Relaxed structures: P63/mmc Na3Sb(10-10) on R-3c Al2O3(01-12)

1 cell of Na3Sb(10-10) on 2 of Al2O3(01-12), with [1-210] along [01-1-1]; the film is strained by +0.8% and −3.5% in the plane and +1.1% along its normal. The learned potential PET-MAD placed the film on the substrate, for up to three pairs of terminations. DFT then relaxed up to 6 Å on each side of the interface, with the rest of the substrate held and the rest of the film rigid, and the same atoms of each slab alone.

The interface (40 Al, 30 Na, 60 O and 10 Sb atoms), relaxed in r2SCAN+rVV10:
140
Lattice="0 5.1145 0 -9.4981 0 0 0 0 53.76" pbc="T T F"
O -6.357 1.017 6.891
O -1.608 1.017 6.891
O -5.515 3.575 6.893
O -0.766 3.575 6.893
Al -4.884 0.123 7.3
Al -0.135 0.123 7.3
Al -6.988 2.68 7.3
Al -2.239 2.68 7.3
O -8.568 1.597 7.806
O -3.819 1.597 7.806
O -8.053 4.154 7.806
O -3.304 4.154 7.806
Al -7.141 0.474 8.581
Al -2.392 0.474 8.581
Al -9.48 3.032 8.582
Al -4.731 3.032 8.582
O -6.388 2.291 9.031
O -1.639 2.291 9.031
O -5.484 4.849 9.031
O -0.735 4.849 9.031
O -7.86 0.562 10.307
O -3.111 0.562 10.307
O -8.762 3.118 10.308
O -4.013 3.118 10.308
Al -7.122 2.348 10.693
Al -2.373 2.348 10.693
Al -4.75 4.905 10.694
Al -0.001 4.905 10.694
O -5.669 1.233 11.401
O -0.92 1.233 11.401
O -6.203 3.791 11.401
O -1.454 3.791 11.401
Al -7.124 0.119 12.109
Al -2.375 0.119 12.109
Al -4.749 2.676 12.109
Al 0 2.676 12.109
O -7.851 1.909 12.464
O -3.102 1.909 12.464
O -8.771 4.466 12.464
O -4.022 4.466 12.464
O -6.396 0.206 13.81
O -1.647 0.206 13.81
O -5.476 2.763 13.81
O -0.727 2.763 13.81
Al -7.124 1.996 14.165
Al -2.375 1.996 14.165
Al -4.749 4.553 14.165
Al 0 4.553 14.165
O -8.578 0.881 14.873
O -3.829 0.881 14.873
O -8.044 3.438 14.873
O -3.295 3.438 14.873
Al -4.749 2.323 15.581
Al 0 2.323 15.581
Al -7.124 4.881 15.581
Al -2.375 4.881 15.581
O -6.396 1.556 15.936
O -1.647 1.556 15.936
O -5.476 4.114 15.936
O -0.727 4.114 15.936
O -8.771 2.411 17.282
O -4.022 2.411 17.282
O -7.851 4.968 17.282
O -3.102 4.968 17.282
Al -7.124 1.643 17.637
Al -2.375 1.643 17.637
Al -4.749 4.201 17.637
Al 0 4.201 17.637
O -5.667 0.531 18.333
O -0.919 0.528 18.326
O -6.204 3.087 18.33
O -1.454 3.081 18.329
Al -9.492 1.965 19.047
Al -4.751 1.974 19.044
Al -2.378 4.518 19.027
Al -7.125 4.525 19.059
O -7.857 1.2 19.436
O -3.105 1.198 19.426
O -8.761 3.747 19.441
O -4.025 3.761 19.432
O -5.488 2.045 20.714
O -0.719 2.014 20.723
O -6.428 4.594 20.735
O -1.613 4.572 20.677
Al -2.362 1.268 21.125
Al -4.827 3.858 21.142
Al -7.126 1.243 21.168
Al -9.437 3.827 21.175
O -3.811 0.134 21.882
O -8.563 0.167 21.944
O -3.305 2.694 21.875
O -8.054 2.691 21.987
Al -2.277 4.156 22.327
Al -4.792 1.655 22.408
Al -0.131 1.623 22.479
O -1.618 0.697 22.841
O -6.259 0.767 22.833
Al -7.091 4.228 22.757
O -5.492 3.312 22.9
O -0.82 3.292 22.853
Na -6.841 1.92 24.542
Na -4.792 4.324 25.046
Na -1.362 4.577 24.996
Sb -7.914 4.446 25.533
Sb -3.294 1.823 26.416
Na -0.112 1.92 26.649
Na -6.279 1.75 27.312
Na -3.198 4.375 28.15
Na -8.102 4.369 28.493
Sb -7.877 1.814 30.043
Na -4.706 1.816 30.011
Na -1.552 1.816 30.009
Sb -3.128 4.373 31.522
Na -9.456 4.375 31.556
Na -6.3 4.371 31.555
Na -7.878 1.815 33.103
Na -3.129 1.817 33.099
Na -4.706 4.373 34.648
Na -1.552 4.373 34.646
Sb -7.877 4.372 34.68
Na -9.456 1.817 36.193
Na -6.3 1.814 36.193
Sb -3.128 1.816 36.16
Na -7.878 4.372 37.741
Na -3.129 4.374 37.736
Sb -7.877 1.814 39.318
Na -4.706 1.816 39.286
Na -1.552 1.816 39.284
Na -9.456 4.375 40.831
Na -6.3 4.371 40.83
Sb -3.128 4.373 40.797
Na -3.12 1.816 42.335
Na -7.873 1.813 42.412
Na -4.71 4.373 43.877
Na -1.553 4.374 43.867
Sb -7.88 4.373 44.11
Na -6.248 1.816 45.363
Sb -3.13 1.824 45.366
Na -0.015 1.817 45.366
Na -3.108 4.382 46.925

The strained slab of P63/mmc Na3Sb(10-10) alone (30 Na and 10 Sb atoms), relaxed in r2SCAN+rVV10:
40
Lattice="0 5.1145 0 -9.4981 0 0 0 0 38.4" pbc="T T F"
Na -7.833 1.787 7.695
Sb -7.849 4.343 9.254
Na -4.734 4.335 9.254
Na -1.467 4.338 9.258
Sb -3.099 1.78 10.512
Na -9.425 1.778 10.748
Na -6.27 1.779 10.752
Na -3.098 4.335 12.208
Na -7.849 4.335 12.284
Sb -7.849 1.778 13.822
Na -4.678 1.779 13.79
Na -1.523 1.779 13.788
Na -9.428 4.338 15.335
Na -6.271 4.335 15.334
Sb -3.1 4.337 15.302
Na -7.849 1.778 16.883
Na -3.1 1.781 16.878
Na -4.678 4.337 18.428
Na -1.523 4.337 18.425
Sb -7.849 4.335 18.459
Sb -3.1 1.779 19.939
Na -9.428 1.781 19.973
Na -6.271 1.777 19.972
Na -7.849 4.335 21.52
Na -3.1 4.338 21.515
Sb -7.849 1.778 23.097
Na -4.678 1.779 23.065
Na -1.523 1.779 23.063
Na -9.428 4.338 24.61
Na -6.271 4.335 24.609
Sb -3.1 4.337 24.577
Na -3.091 1.779 26.114
Na -7.844 1.777 26.191
Na -1.525 4.337 27.646
Na -4.682 4.336 27.656
Sb -7.852 4.337 27.889
Na -9.485 1.781 29.145
Na -6.219 1.78 29.142
Sb -3.102 1.787 29.146
Na -3.079 4.345 30.705
